Relaxed structures from a DFT study of interstitial Mg at the threading screw (c-type) dislocation in GaN (P63mc)

They can include metastable forms and reference structures, such as a clean host or a free molecule. Learned potentials proposed many of the starting structures, and made any amorphous part.

The defect in the dipole's cell (Ga336MgN336, charge +1, net moment 1 μB), relaxed in r2SCAN:
673
Lattice="17.5781 -19.2567 2.5678 20.6375 19.2567 -2.5087 0 0 10.3674" pbc="T T T"
N 16.971 10.52 -1.36
N 15.386 13.277 -1.43
N 20.147 10.539 -1.253
N 23.316 10.562 -1.298
N 24.895 13.336 -1.286
N 18.561 13.288 -1.216
N 21.728 13.317 -1.167
N 20.126 16.072 -0.962
N 23.293 16.095 -0.993
Ga 13.75 8.681 -0.937
Ga 26.51 8.755 -0.859
Ga 15.348 11.429 -0.829
Ga 15.345 5.94 -0.67
Ga 24.916 5.995 -0.653
Ga 16.943 8.689 -0.699
Ga 23.326 8.73 -0.657
Ga 24.92 11.488 -0.721
Ga 20.137 8.707 -0.603
Ga 18.543 11.438 -0.637
Ga 21.732 11.465 -0.6
Ga 16.951 14.17 -0.612
Ga 18.542 5.956 -0.515
Ga 21.732 5.974 -0.508
Ga 20.134 14.2 -0.475
Ga 23.321 14.225 -0.51
Ga 16.954 3.209 -0.333
Ga 20.144 3.222 -0.28
Ga 23.325 3.242 -0.337
Ga 18.53 16.936 -0.262
N 4.245 3.238 -0.246
Ga 21.708 16.963 -0.23
Ga 12.196 0.464 0.018
Ga 15.384 0.468 -0.011
Ga 18.567 0.471 0.001
Ga 21.737 0.481 0.008
Ga 24.883 0.509 -0.021
N 7.492 3.224 0.058
N 9.261 0.39 0.234
Ga 2.632 2.287 0.24
N 32.868 3.283 0.158
Ga 23.375 -2.27 0.365
Ga 5.825 2.284 0.356
Ga 13.825 -2.275 0.486
Ga 34.495 2.257 0.469
N 9.05 5.936 0.494
Ga 26.549 -2.264 0.577
N 31.243 5.994 0.562
N 10.616 8.68 0.677
Ga 24.969 -5.037 0.76
N 8.944 -3.133 0.784
Ga 31.305 2.376 0.821
N 10.738 3.205 0.801
N 29.61 3.241 0.771
N 29.658 8.749 0.78
N 7.427 -5.909 0.932
Ga 12.244 -5.006 0.922
Ga 10.632 -2.233 0.943
Ga 9.048 2.381 0.869
Ga 7.391 5.023 0.87
Ga 32.904 5.088 0.958
N 12.221 5.93 0.959
N 28.069 5.981 0.992
N 13.793 8.676 1.018
Ga 28.134 -5.057 1.142
N 31.395 -3.2 1.072
Ga 8.981 7.761 1.139
N 26.485 8.741 1.096
N 15.391 11.411 1.124
Ga 10.65 -7.743 1.168
N 24.899 11.501 1.233
N 5.812 -3.156 1.32
N 15.374 5.908 1.286
N 24.911 5.952 1.302
N 16.967 8.669 1.255
N 23.318 8.716 1.296
N 18.564 11.43 1.316
N 17.002 14.149 1.341
Ga 29.738 -7.818 1.415
Ga 9.061 -4.968 1.376
Ga 29.703 -2.313 1.422
N 13.801 3.129 1.43
N 26.518 3.166 1.375
Ga 10.581 5.014 1.383
Ga 29.715 5.071 1.41
N 18.556 5.923 1.439
N 21.736 5.94 1.446
N 20.145 8.69 1.35
N 21.73 11.47 1.353
N 23.31 14.253 1.444
Ga 7.472 -7.747 1.52
N 34.548 -3.212 1.462
Ga 12.162 7.769 1.52
N 20.146 14.219 1.478
Ga 31.327 -5.074 1.633
N 16.974 3.159 1.624
N 23.34 3.18 1.619
Ga 28.113 7.829 1.589
Ga 13.756 10.51 1.619
N 7.161 -0.366 1.666
N 28.23 0.351 1.657
N 20.158 3.174 1.676
Ga 26.521 10.58 1.736
N 18.554 16.962 1.69
N 21.716 17.001 1.724
Ga 5.873 -5.019 1.792
N 4.165 -0.388 1.808
Ga 15.348 7.767 1.823
Ga 15.372 13.222 1.798
Ga 7.395 -2.245 1.893
N 32.929 -0.461 1.901
N 1.03 -0.411 1.851
N 36.089 -0.425 1.933
N 15.414 0.393 1.945
N 24.963 0.41 1.939
Ga 28.148 2.288 1.89
Ga 13.752 5.018 1.857
Ga 26.532 5.057 1.852
Ga 24.932 7.813 1.868
Ga 16.955 10.506 1.871
Ga 23.337 10.557 1.932
Ga 24.929 13.324 1.942
N 29.503 -0.363 1.958
N 12.25 0.287 1.974
N 18.588 0.417 1.956
N 21.771 0.423 1.964
Ga 12.228 2.216 2.049
Ga 18.547 7.779 1.988
Ga 21.742 7.797 2.004
Ga 20.15 10.527 1.98
Ga 18.567 13.242 2.02
Ga 32.931 -2.391 2.096
Ga 16.951 5.034 2.089
Ga 23.34 5.057 2.094
Ga 21.742 13.292 2.063
Ga 4.248 -2.275 2.189
N 2.614 2.353 2.196
Ga 20.147 5.046 2.16
Ga 23.325 16.058 2.235
N 18.609 -16.019 2.266
N 17.016 -2.334 2.278
N 20.206 -2.326 2.255
N 23.402 -2.329 2.324
Ga 8.804 0.346 2.311
Ga 15.38 2.285 2.312
Ga 24.941 2.31 2.287
N 5.801 2.381 2.305
Ga 20.144 16.022 2.268
N 15.401 -16.012 2.355
N 13.837 -2.358 2.437
Ga 18.564 2.297 2.392
Ga 21.751 2.306 2.394
N 34.443 2.335 2.435
N 17.006 -13.279 2.536
N 20.21 -13.285 2.522
N 18.614 -5.067 2.486
N 21.806 -5.068 2.524
N 18.61 -10.544 2.621
N 17.016 -7.802 2.643
N 20.212 -7.808 2.618
N 15.42 -5.073 2.593
N 26.622 -2.377 2.553
Ga 31.326 0.396 2.552
Ga 2.605 0.463 2.592
Ga 5.716 0.476 2.588
N 13.813 -13.253 2.719
N 23.421 -13.3 2.691
N 21.812 -10.553 2.685
N 15.415 -10.531 2.717
N 23.406 -7.815 2.744
N 24.995 -5.074 2.715
Ga 17.003 -0.452 2.697
Ga 26.529 -0.465 2.709
Ga 20.177 -0.447 2.697
Ga 23.354 -0.441 2.719
Ga 34.521 0.432 2.692
Ga 37.675 0.453 2.668
Ga 17.022 -16.971 2.819
N 13.816 -7.801 2.818
Ga 13.845 -0.456 2.753
N 8.964 2.272 2.827
N 31.255 2.293 2.807
N 7.419 5.056 2.824
N 25.009 -10.574 2.905
N 12.233 -5.082 2.874
N 10.678 -2.417 2.903
N 32.847 5.071 2.903
N 12.207 -10.516 2.956
N 26.585 -7.845 3.011
Ga 18.612 -3.199 2.977
Ga 21.79 -3.197 3.004
Ga 4.199 3.211 2.982
Ga 18.611 -14.22 3.08
N 10.611 -7.756 3.125
N 28.16 -5.159 3.095
Ga 15.443 -3.203 3.072
Ga 10.716 -0.531 3.108
N 9.028 7.756 3.096
Ga 15.432 -14.216 3.176
Ga 21.791 -14.226 3.153
Ga 20.201 -11.468 3.25
Ga 17.028 -5.951 3.212
Ga 20.203 -5.954 3.18
Ga 24.97 -3.194 3.161
Ga 17.023 -11.461 3.265
Ga 18.614 -8.708 3.267
Ga 21.79 -8.716 3.321
Ga 23.374 -5.96 3.296
N 9.009 -4.982 3.336
N 29.832 -2.671 3.338
Ga 7.375 3.176 3.271
Ga 32.876 3.184 3.33
N 10.626 4.965 3.344
Ga 23.377 -11.482 3.4
Ga 13.843 -11.432 3.436
Ga 15.437 -8.699 3.366
N 29.78 -7.837 3.37
Ga 13.855 -5.958 3.399
Ga 12.302 -3.23 3.372
N 29.652 5.017 3.368
Ga 24.958 -8.741 3.525
N 7.432 -7.743 3.476
N 12.204 7.741 3.478
N 28.074 7.803 3.543
Ga 12.243 -8.679 3.602
Ga 26.519 -6.011 3.578
N 31.406 -5.141 3.581
Ga 28.104 -3.35 3.641
N 13.79 10.514 3.576
Ga 10.656 -11.429 3.74
Ga 10.655 -5.916 3.744
N 5.843 -4.974 3.75
Ga 8.977 5.915 3.719
N 26.489 10.571 3.69
Ga 28.142 -8.743 3.845
N 13.797 4.979 3.814
N 26.475 5.037 3.806
Ga 31.295 5.967 3.782
N 15.379 7.754 3.779
N 24.903 7.801 3.821
N 16.968 10.524 3.824
N 15.377 13.288 3.753
Ga 9.063 -8.671 3.932
N 7.427 -2.166 3.852
Ga 29.525 -0.907 3.878
N 28.001 2.249 3.855
N 18.557 7.772 3.94
Ga 10.57 8.681 3.906
N 20.142 10.545 3.933
N 23.318 10.558 3.885
N 24.896 13.331 3.897
Ga 29.736 -6.014 3.989
Ga 9.079 -3.154 3.988
N 33.041 -2.479 4.025
N 12.241 2.175 3.993
Ga 10.562 3.131 3.994
Ga 29.671 3.192 4.001
N 16.97 5.007 4.043
N 23.313 5.036 4.047
N 21.731 7.79 3.956
Ga 29.701 8.741 4.006
N 18.543 13.306 3.975
N 21.728 13.312 4.016
N 4.254 -2.229 4.144
N 20.145 5.023 4.113
Ga 7.477 -5.916 4.16
N 24.886 2.278 4.239
Ga 12.153 5.92 4.187
Ga 28.105 5.984 4.207
Ga 13.75 8.683 4.247
N 20.127 16.055 4.221
N 23.294 16.091 4.191
Ga 31.349 -3.358 4.319
N 31.311 -0.268 4.336
N 15.385 2.245 4.265
N 18.562 2.263 4.346
N 21.733 2.273 4.347
Ga 26.518 8.741 4.322
Ga 15.346 11.437 4.354
Ga 5.895 -3.169 4.545
N 2.648 0.504 4.543
N 5.848 0.538 4.519
Ga 15.345 5.94 4.514
Ga 24.922 5.989 4.529
Ga 16.942 8.692 4.485
Ga 23.329 8.726 4.526
Ga 18.535 11.449 4.549
Ga 24.923 11.482 4.461
N 37.687 0.499 4.613
Ga 26.506 3.255 4.598
Ga 20.136 8.71 4.581
Ga 21.733 11.462 4.584
Ga 16.927 14.201 4.583
Ga 34.585 -3.341 4.72
N 13.776 -0.506 4.708
N 16.976 -0.489 4.652
N 20.155 -0.484 4.65
N 23.305 -0.485 4.671
N 26.372 -0.503 4.666
N 34.493 0.458 4.675
Ga 13.742 3.195 4.653
Ga 18.542 5.957 4.668
Ga 21.733 5.975 4.676
Ga 20.133 14.195 4.712
Ga 23.32 14.222 4.673
N 16.999 -16.912 4.779
Ga 23.325 3.241 4.845
N 18.597 -3.225 4.931
Ga 33.052 -0.736 4.855
Ga 7.505 -0.4 4.905
Ga 27.975 0.495 4.856
N 4.243 3.239 4.939
Ga 16.953 3.209 4.851
Ga 20.143 3.222 4.904
Ga 18.537 16.946 4.918
N 18.6 -14.174 5.035
N 15.391 -3.226 5.027
N 21.797 -3.229 4.96
Ga 4.26 -0.447 5.042
Ga 21.705 16.961 4.951
N 15.403 -14.181 5.132
N 21.796 -14.169 5.106
N 20.207 -5.966 5.134
N 24.998 -3.236 5.121
Ga 1.066 -0.461 5.085
Ga 36.135 -0.505 5.146
N 10.462 -0.402 5.088
N 17.004 -11.439 5.218
N 20.204 -11.44 5.202
N 18.607 -8.702 5.22
N 17.004 -5.961 5.166
Ga 12.196 0.463 5.202
Ga 15.383 0.468 5.173
Ga 18.564 0.47 5.185
Ga 21.73 0.481 5.192
Ga 24.865 0.508 5.164
N 7.491 3.226 5.242
N 15.404 -8.694 5.319
N 21.808 -8.711 5.274
N 23.408 -5.976 5.252
N 12.165 -3.197 5.335
N 32.805 3.315 5.3
N 23.404 -11.458 5.354
N 13.804 -11.431 5.389
N 13.795 -5.952 5.355
N 9.261 0.391 5.418
Ga 2.628 2.288 5.424
Ga 18.6 -16.05 5.496
N 25.005 -8.736 5.481
N 26.597 -5.989 5.537
Ga 17.006 -2.28 5.508
Ga 20.189 -2.279 5.483
Ga 5.824 2.286 5.54
Ga 15.422 -16.06 5.587
N 12.199 -8.687 5.558
N 28.202 -3.225 5.611
Ga 23.368 -2.272 5.551
N 10.609 -11.45 5.696
N 10.589 -5.922 5.703
Ga 18.61 -5.031 5.716
Ga 13.824 -2.276 5.67
Ga 34.431 2.29 5.672
N 9.051 5.941 5.678
N 31.225 6.009 5.743
Ga 17.017 -13.297 5.764
Ga 20.194 -13.297 5.752
N 28.192 -8.745 5.803
Ga 20.203 -7.789 5.849
Ga 15.427 -5.028 5.824
Ga 21.791 -5.035 5.754
Ga 26.534 -2.261 5.761
Ga 13.846 -13.285 5.938
Ga 23.374 -13.31 5.919
Ga 15.431 -10.531 5.945
Ga 18.609 -10.541 5.852
Ga 21.791 -10.549 5.915
N 9.02 -8.685 5.888
Ga 17.022 -7.781 5.874
N 29.78 -5.979 5.948
Ga 24.964 -5.039 5.945
N 10.619 8.692 5.862
Ga 13.836 -7.775 6.049
Ga 23.383 -7.799 5.975
N 8.945 -3.136 5.967
Ga 30.884 0.324 6.007
N 10.738 3.208 5.985
N 29.52 3.328 5.974
N 29.65 8.758 5.962
Ga 24.973 -10.571 6.136
N 7.429 -5.915 6.116
Ga 12.243 -5.01 6.106
Ga 10.632 -2.235 6.127
Ga 9.048 2.383 6.053
Ga 7.391 5.026 6.054
Ga 32.912 5.141 6.119
N 12.221 5.935 6.143
Ga 12.243 -10.523 6.182
Ga 26.556 -7.814 6.244
N 28.024 6.023 6.162
N 13.792 8.686 6.202
Ga 28.126 -5.056 6.333
N 31.335 -3.188 6.257
Ga 31.272 2.707 6.258
Ga 8.984 7.768 6.322
N 26.47 8.757 6.276
N 15.388 11.434 6.307
Ga 10.65 -7.751 6.351
N 16.964 8.679 6.438
N 24.892 11.507 6.416
N 5.812 -3.159 6.503
N 15.372 5.912 6.47
N 24.895 5.965 6.484
N 20.138 8.7 6.534
N 23.31 8.724 6.479
N 18.553 11.454 6.5
N 21.724 11.478 6.537
N 16.976 14.215 6.531
Ga 29.734 -7.817 6.599
Ga 9.061 -4.971 6.56
N 13.8 3.132 6.614
N 26.478 3.193 6.554
Ga 10.582 5.017 6.566
Ga 29.663 5.16 6.604
N 18.552 5.928 6.623
N 21.728 5.946 6.629
N 23.305 14.256 6.627
Ga 7.475 -7.755 6.703
N 34.491 -3.158 6.674
Ga 29.657 -2.34 6.668
Ga 12.163 7.775 6.704
N 20.138 14.232 6.665
Ga 31.32 -5.068 6.812
N 7.163 -0.367 6.849
N 28.143 0.38 6.825
N 16.973 3.162 6.807
N 23.327 3.186 6.801
Ga 28.095 7.858 6.774
Ga 13.757 10.522 6.803
N 20.153 3.177 6.859
Ga 26.514 10.591 6.92
N 18.552 17 6.879
N 21.712 17.003 6.906
Ga 5.873 -5.023 6.976
N 1.044 -0.411 7.037
N 4.169 -0.388 6.991
N 32.597 -0.34 6.952
Ga 13.751 5.021 7.041
Ga 26.511 5.077 7.041
Ga 15.347 7.773 7.007
Ga 15.368 13.247 6.987
Ga 7.395 -2.247 7.077
N 36.15 -0.467 7.055
N 29.427 -0.288 7.089
N 15.413 0.394 7.129
N 18.587 0.418 7.14
N 21.768 0.426 7.149
N 24.957 0.419 7.126
Ga 28.095 2.331 7.088
Ga 24.923 7.823 7.052
Ga 16.95 10.517 7.055
Ga 23.331 10.564 7.116
Ga 24.925 13.329 7.126
N 12.25 0.288 7.157
Ga 12.228 2.218 7.232
Ga 18.544 7.784 7.171
Ga 21.736 7.803 7.187
Ga 20.141 10.54 7.162
Ga 18.548 13.274 7.2
Ga 21.734 13.3 7.247
Ga 32.845 -2.285 7.279
Ga 16.949 5.036 7.272
Ga 20.142 5.049 7.344
Ga 23.33 5.063 7.278
Ga 4.248 -2.277 7.373
N 20.208 -2.326 7.439
N 2.614 2.353 7.379
Ga 23.32 16.06 7.418
N 15.372 -16.033 7.545
N 18.599 -16.022 7.453
N 17.017 -2.334 7.462
N 23.408 -2.326 7.509
Ga 8.806 0.346 7.493
Ga 15.38 2.286 7.495
Ga 24.924 2.319 7.473
N 5.801 2.381 7.489
Ga 20.13 16.04 7.45
N 13.837 -2.357 7.621
Ga 18.561 2.299 7.576
Ga 21.745 2.308 7.578
N 34.393 2.429 7.613
N 17 -13.285 7.718
N 20.209 -13.286 7.706
N 18.616 -5.066 7.669
N 21.811 -5.067 7.708
N 26.636 -2.348 7.74
N 18.61 -10.545 7.804
N 17.017 -7.801 7.826
N 20.213 -7.807 7.802
N 15.421 -5.072 7.777
Ga 37.665 0.434 7.845
Ga 2.61 0.462 7.777
Ga 5.719 0.475 7.771
N 23.422 -13.295 7.875
N 13.819 -13.24 7.892
N 21.814 -10.551 7.869
N 15.417 -10.527 7.896
N 23.411 -7.81 7.929
N 25.005 -5.063 7.9
Ga 13.844 -0.455 7.936
Ga 17.003 -0.451 7.881
Ga 20.176 -0.446 7.881
Ga 23.352 -0.438 7.902
Ga 26.523 -0.447 7.914
Mg 34.548 0.413 7.859
Ga 17.01 -16.979 8.011
N 13.817 -7.8 8.001
N 8.964 2.272 8.011
N 7.42 5.056 8.007
N 25.014 -10.562 8.091
N 12.205 -10.512 8.138
N 12.233 -5.08 8.057
N 10.678 -2.417 8.087
N 32.866 5.216 8.073
N 26.599 -7.814 8.198
Ga 18.614 -3.198 8.16
Ga 21.795 -3.195 8.187
N 31.273 2.65 8.168
Ga 4.199 3.211 8.165
Ga 18.608 -14.221 8.264
Ga 21.791 -14.224 8.337
N 10.609 -7.754 8.308
N 28.198 -5.07 8.291
Ga 15.443 -3.202 8.255
Ga 24.987 -3.184 8.345
Ga 10.717 -0.53 8.291
Ga 31.878 0.882 8.304
N 9.029 7.757 8.28
Ga 15.427 -14.218 8.363
Ga 17.022 -11.463 8.447
Ga 20.202 -11.468 8.433
Ga 20.206 -5.953 8.364
Ga 17.03 -5.95 8.395
Ga 15.439 -8.695 8.548
Ga 18.615 -8.708 8.45
Ga 21.794 -8.713 8.504
Ga 23.384 -5.954 8.48
N 9.008 -4.98 8.52
Ga 7.375 3.176 8.455
N 10.627 4.965 8.527
Ga 23.382 -11.476 8.584
Ga 13.848 -11.418 8.616
N 29.785 -7.81 8.555
Ga 13.855 -5.957 8.583
Ga 12.302 -3.229 8.556
N 29.914 -2.442 8.61
Ga 33.005 3.405 8.591
N 29.627 5.114 8.553
Ga 24.97 -8.725 8.708
N 7.428 -7.738 8.659
N 12.205 7.741 8.661
N 28.062 7.834 8.729
Ga 12.243 -8.673 8.785
Ga 26.55 -5.969 8.76
N 31.413 -5.081 8.765
N 13.793 10.512 8.758
Ga 10.652 -11.411 8.924
Ga 10.655 -5.913 8.928
N 5.84 -4.972 8.933
Ga 28.177 -3.242 8.853
Ga 8.978 5.915 8.903
N 26.485 10.583 8.874
Ga 28.149 -8.728 9.03
N 7.426 -2.165 9.035
N 28.001 2.295 9.025
N 13.798 4.979 8.998
N 26.47 5.056 8.996
Ga 31.29 6.023 8.975
N 15.38 7.753 8.962
N 24.898 7.808 9.006
Ga 9.061 -8.663 9.116
Ga 29.786 -0.607 9.135
N 18.558 7.77 9.124
N 21.731 7.789 9.139
Ga 10.571 8.681 9.089
Ga 29.75 -5.982 9.175
Ga 9.078 -3.153 9.172
N 33.004 -2.241 9.226
N 12.242 2.175 9.176
Ga 10.562 3.132 9.178
Ga 29.625 3.306 9.203
N 16.97 5.006 9.226
N 23.312 5.037 9.231
Ga 29.696 8.762 9.192
Ga 7.475 -5.912 9.344
N 4.252 -2.229 9.328
N 20.145 5.022 9.297
N 15.385 2.245 9.448
N 24.887 2.284 9.425
Ga 12.153 5.92 9.37
Ga 28.089 6.023 9.405
Ga 31.399 -3.297 9.511
N 18.563 2.263 9.53
N 21.734 2.273 9.531
Ga 5.893 -3.167 9.729
N 2.645 0.504 9.729
N 5.847 0.536 9.703
N 16.978 -0.488 9.835
N 20.16 -0.482 9.835
N 37.678 0.497 9.808
Ga 13.743 3.195 9.836
Ga 26.504 3.264 9.784
Ga 34.541 -3.243 9.875
N 13.776 -0.504 9.892
N 23.318 -0.482 9.854
N 26.414 -0.483 9.868
N 34.495 0.523 9.91
N 16.993 -16.918 9.967
N 31.345 0.401 10.001
N 18.6 -3.223 10.114
N 21.802 -3.226 10.143
Ga 7.504 -0.4 10.089
Ga 28.034 0.503 10.06
N 18.603 -14.174 10.218
N 15.393 -3.224 10.211
Ga 4.258 -0.447 10.226
N 15.41 -14.159 10.317
N 21.798 -14.169 10.29
N 17.007 -5.955 10.349
N 20.21 -5.964 10.317
N 25.007 -3.231 10.304
Ga 32.983 -0.55 10.336
Ga 1.06 -0.461 10.263
Ga 36.09 -0.461 10.33
N 10.462 -0.401 10.272
N 17.009 -11.431 10.401
N 20.207 -11.44 10.386
N 18.61 -8.698 10.403
N 23.412 -5.973 10.436
N 23.406 -11.457 10.537
N 15.411 -8.678 10.501
N 21.811 -8.71 10.457
N 13.797 -5.945 10.538
N 12.166 -3.194 10.519
N 13.82 -11.385 10.569
Ga 18.597 -16.052 10.678
N 12.201 -8.671 10.741
N 25.008 -8.733 10.663
N 26.605 -5.983 10.716
Ga 17.007 -2.279 10.691
Ga 20.193 -2.278 10.667
Ga 15.413 -16.051 10.761
N 28.228 -3.215 10.796
Ga 17.026 -13.289 10.948
Ga 20.196 -13.297 10.935
N 10.605 -11.407 10.879
N 10.589 -5.915 10.887
Ga 18.613 -5.028 10.9
Ga 21.794 -5.033 10.937
Ga 18.615 -10.537 11.035
N 28.195 -8.743 10.986
Ga 20.206 -7.786 11.032
Ga 15.429 -5.025 11.007
Ga 23.375 -13.309 11.102
Ga 13.881 -13.22 11.132
Ga 15.446 -10.509 11.131
Ga 21.793 -10.548 11.098
N 9.017 -8.669 11.071
Ga 17.028 -7.773 11.058
N 29.791 -5.977 11.131
Ga 13.839 -7.766 11.233
Ga 23.385 -7.798 11.157
Ga 24.974 -10.57 11.318
Ga 12.247 -10.502 11.368
Ga 26.558 -7.813 11.424
